Relaxed structures from a DFT study of these cases:
- a (110) superlattice of perovskite SrTiO3 and LaAlO3; 1 and 1 cation planes in turn, stress-free
- perovskite LaAlO3; stress-free

They can include metastable forms, forms that only their symmetry keeps from distorting, and reference structures, such as a clean host or a free molecule. Many lattices were held, and may come from another functional. Learned potentials proposed many of the starting structures, and made any amorphous part.

A crystal, started in the perovskite structure (AlLaSrTiO6), relaxed in PBEsol with the lattice free:
{"group": "Pmma", "cell": {"a": 7.686, "b": 5.418, "c": 5.422}, "sites": [["Al", "2c", 0, 0, 0.5], ["La", "2e", 0.25, 0, 0.0049], ["O", "2e", 0.25, 0, 0.4512], ["O", "2f", 0.25, 0.5, 0.0414], ["O", "8l", 0.022, 0.2427, 0.7536], ["Sr", "2f", 0.25, 0.5, 0.505], ["Ti", "2b", 0, 0.5, 0]]}

A crystal, started in the perovskite structure (AlLaSrTiO6), relaxed in r2SCAN+rVV10 with the lattice free:
{"group": "Pmma", "cell": {"a": 7.706, "b": 5.426, "c": 5.417}, "sites": [["Al", "2b", 0, 0.5, 0], ["La", "2f", 0.25, 0.5, 0.4947], ["O", "2e", 0.25, 0, 0.4659], ["O", "2f", 0.25, 0.5, 0.0403], ["O", "8l", 0.0179, 0.2574, 0.7471], ["Sr", "2e", 0.25, 0, 0.9959], ["Ti", "2c", 0, 0, 0.5]]}

A crystal, started in the perovskite structure (AlLaSrTiO6), relaxed in LDA with the lattice free:
{"group": "Pmma", "cell": {"a": 7.623, "b": 5.372, "c": 5.374}, "sites": [["Al", "2c", 0, 0, 0.5], ["La", "2e", 0.25, 0, 0.0045], ["O", "2e", 0.25, 0, 0.4535], ["O", "2f", 0.25, 0.5, 0.0403], ["O", "8l", 0.0212, 0.2427, 0.7532], ["Sr", "2f", 0.25, 0.5, 0.5047], ["Ti", "2b", 0, 0.5, 0]]}
